Relaxed structures: ZnO/Mg0.3125Zn0.6875O on GaN(0001)

Each layer is strained to the substrate's lattice, and an alloy is one quasirandom cell.

A superlattice of the two layers (Mg7O48Zn41), relaxed in r2SCAN:
96
Lattice="6.364 0 0 -3.182 5.5114 0 0 0 31.6597" pbc="T T T"
O 0 1.838 0.631
O 3.183 1.836 0.646
O -1.589 4.594 0.645
O 1.59 4.595 0.647
Zn 1.587 0.921 1.326
Zn 4.778 0.922 1.328
Zn 0 3.669 1.327
Zn 3.183 3.674 1.321
O 1.591 0.919 3.288
O 4.774 0.919 3.29
O 0 3.674 3.289
O 3.182 3.675 3.285
Zn 0.001 1.837 3.967
Zn 3.182 1.838 3.965
Zn -1.591 4.593 3.965
Zn 1.592 4.593 3.965
O 0.001 1.838 5.932
O 3.182 1.838 5.93
O -1.591 4.593 5.93
O 1.592 4.593 5.931
Zn 1.592 0.919 6.612
Zn 4.773 0.919 6.611
Zn 0.001 3.675 6.612
Zn 3.183 3.675 6.612
O 1.591 0.919 8.58
O 4.773 0.919 8.579
O 0 3.675 8.58
O 3.182 3.674 8.58
Zn 0 1.837 9.263
Zn 3.182 1.837 9.264
Zn -1.591 4.593 9.263
Zn 1.591 4.593 9.263
O -0.001 1.837 11.232
O 3.182 1.837 11.232
O -1.591 4.593 11.231
O 1.591 4.594 11.232
Zn 1.591 0.919 11.915
Zn 4.773 0.919 11.919
Zn 0 3.674 11.914
Zn 3.182 3.674 11.914
O 1.589 0.919 13.882
O 4.773 0.919 13.887
O -0.001 3.673 13.881
O 3.182 3.674 13.881
Zn 0.002 1.839 14.57
Zn 3.178 1.839 14.564
Zn -1.591 4.593 14.561
Zn 1.59 4.588 14.564
O -0.017 1.828 16.537
O 3.19 1.83 16.53
O -1.592 4.592 16.527
O 1.588 4.604 16.53
Zn 1.591 0.924 17.197
Mg 4.765 0.914 17.191
Zn 0.004 3.671 17.199
Zn 3.173 3.67 17.194
O 4.79 0.928 19.143
O 1.579 0.927 19.166
O 0.002 3.661 19.166
O 3.181 3.675 19.163
Mg -0.002 1.836 19.835
Zn 3.19 1.826 19.828
Zn -1.584 4.597 19.83
Zn 1.584 4.606 19.834
O -0.001 1.837 21.785
O 3.185 1.833 21.794
O -1.588 4.594 21.798
O 1.589 4.596 21.801
Zn 1.59 0.924 22.478
Zn 4.776 0.924 22.488
Zn 0 3.669 22.484
Zn 3.183 3.67 22.467
O 1.579 0.911 24.437
O 4.791 0.909 24.448
O 0.001 3.671 24.443
O 3.185 3.687 24.431
Mg 0.006 1.846 25.079
Zn 3.182 1.838 25.081
Mg -1.583 4.587 25.067
Mg 1.587 4.581 25.068
O -0.021 1.827 27.031
O 3.188 1.831 27.048
O -1.593 4.592 27.018
O 1.586 4.608 27.019
Zn 1.582 0.921 27.708
Mg 4.766 0.912 27.711
Zn 0.004 3.673 27.708
Zn 3.171 3.679 27.702
O 1.578 0.927 29.674
O 4.789 0.929 29.658
O 0.001 3.661 29.672
O 3.18 3.676 29.668
Mg -0.002 1.838 30.341
Zn 3.187 1.828 30.339
Zn -1.585 4.597 30.337
Zn 1.584 4.605 30.341
